Relaxed crystal structures

Zr2NiGa8 (P4/mmm), relaxed in r2SCAN:
{"group": "P4/mmm", "cell": {"a": 4.113, "c": 10.683}, "sites": [["Zr", "2g", 0, 0, 0.315], ["Ni", "1a", 0, 0, 0], ["Ga", "2e", 0, 0.5, 0.5], ["Ga", "2h", 0.5, 0.5, 0.3045], ["Ga", "4i", 0, 0.5, 0.1218]]}

Zr2NiGa3 (Cm), relaxed in r2SCAN:
{"group": "Cm", "cell": {"a": 9.796, "b": 4.132, "c": 6.56, "beta": 131.51}, "sites": [["Zr", "2a", 0, 0, 0], ["Zr", "2a", 0.0811, 0, 0.5786], ["Ni", "2a", 0.3699, 0, 0.5546], ["Ga", "2a", 0.3758, 0, 0.1747], ["Ga", "2a", 0.6835, 0, 0.9547], ["Ga", "2a", 0.7154, 0, 0.4199]]}

Zr2NiGa3 (P2/m), relaxed in r2SCAN:
{"group": "P2/m", "cell": {"a": 6.577, "b": 3.992, "c": 7.588, "beta": 88.75}, "sites": [["Zr", "2m", 0.2563, 0, 0.944], ["Zr", "2n", 0.7325, 0.5, 0.4428], ["Ni", "2m", 0.4504, 0, 0.3445], ["Ga", "2m", 0.0719, 0, 0.343], ["Ga", "2n", 0.0356, 0.5, 0.1607], ["Ga", "2n", 0.4455, 0.5, 0.1696]]}

ZrNiCd (Cmcm), relaxed in r2SCAN:
{"group": "Cmcm", "cell": {"a": 3.268, "b": 16.439, "c": 3.997}, "sites": [["Zr", "4c", 0, 0.0852, 0.25], ["Ni", "4c", 0, 0.4548, 0.25], ["Cd", "4c", 0, 0.2944, 0.25]]}

ZrNiCd (P-62m), relaxed in r2SCAN:
{"group": "P-62m", "cell": {"a": 7.199, "c": 3.482}, "sites": [["Zr", "3g", 0.595, 0, 0.5], ["Cd", "3f", 0.2619, 0, 0], ["Ni", "2c", "1/3", "2/3", 0], ["Ni", "1b", 0, 0, 0.5]]}

Zr2CoNi (Amm2), relaxed in r2SCAN:
{"group": "Amm2", "cell": {"a": 4.122, "b": 3.226, "c": 9.861}, "sites": [["Zr", "2a", 0, 0, 0], ["Zr", "2b", 0.5, 0, 0.2784], ["Co", "2a", 0, 0, 0.7252], ["Ni", "2b", 0.5, 0, 0.5559]]}

ZrNiGe2 (P4/nmm), relaxed in r2SCAN:
{"group": "P4/nmm", "origin": 2, "cell": {"a": 3.774, "c": 9.081}, "sites": [["Zr", "2c", 0.25, 0.25, 0.2587], ["Ni", "2a", 0.75, 0.25, 0], ["Ge", "2b", 0.75, 0.25, 0.5], ["Ge", "2c", 0.25, 0.25, 0.8405]]}

ZrNiGe2 (Pbam), relaxed in r2SCAN:
{"group": "Pbam", "cell": {"a": 10.235, "b": 9.373, "c": 7.782}, "sites": [["Zr", "8i", 0.9501, 0.1739, 0.2476], ["Zr", "4g", 0.1799, 0.33, 0], ["Ni", "8i", 0.248, 0.0868, 0.2528], ["Ni", "4f", 0, 0.5, 0.2488], ["Ge", "8i", 0.1793, 0.3385, 0.3452], ["Ge", "4g", 0.3943, 0.1209, 0], ["Ge", "4g", 0.1191, 0.0403, 0], ["Ge", "4h", 0.4003, 0.1204, 0.5], ["Ge", "4h", 0.1172, 0.0406, 0.5]]}

ZrNiSi2 (Pbam), relaxed in r2SCAN:
{"group": "Pbam", "cell": {"a": 9.883, "b": 9.151, "c": 7.63}, "sites": [["Zr", "8i", 0.9497, 0.1754, 0.2487], ["Zr", "4g", 0.1799, 0.3282, 0], ["Ni", "8i", 0.245, 0.0857, 0.2538], ["Ni", "4f", 0, 0.5, 0.2477], ["Si", "8i", 0.1779, 0.3436, 0.3504], ["Si", "4g", 0.3905, 0.1152, 0], ["Si", "4g", 0.1177, 0.039, 0], ["Si", "4h", 0.397, 0.1083, 0.5], ["Si", "4h", 0.1171, 0.0387, 0.5]]}

ScZr2Ni2 (C2/m), relaxed in r2SCAN:
{"group": "C2/m", "cell": {"a": 12.834, "b": 3.275, "c": 9.042, "beta": 108.37}, "sites": [["Sc", "4i", 0.0951, 0, 0.1633], ["Zr", "4i", 0.3498, 0, 0.12], ["Zr", "4i", 0.3674, 0, 0.5041], ["Ni", "4i", 0.0319, 0, 0.6504], ["Ni", "4i", 0.2436, 0, 0.7229]]}

ZrNiGe2 (Cmcm), relaxed in r2SCAN:
{"group": "Cmcm", "cell": {"a": 3.728, "b": 16.712, "c": 4.103}, "sites": [["Zr", "4c", 0, 0.0982, 0.25], ["Ni", "4c", 0, 0.3284, 0.25], ["Ge", "4c", 0, 0.4609, 0.25], ["Ge", "4c", 0, 0.7439, 0.25]]}
